Relaxed crystal structures

Ti2CoNi (Fm-3m), relaxed in r2SCAN:
{"group": "Fm-3m", "cell": {"a": 5.986}, "sites": [["Ti", "8c", 0.25, 0.25, 0.25], ["Co", "4a", 0, 0, 0], ["Ni", "4b", 0.5, 0.5, 0.5]]}
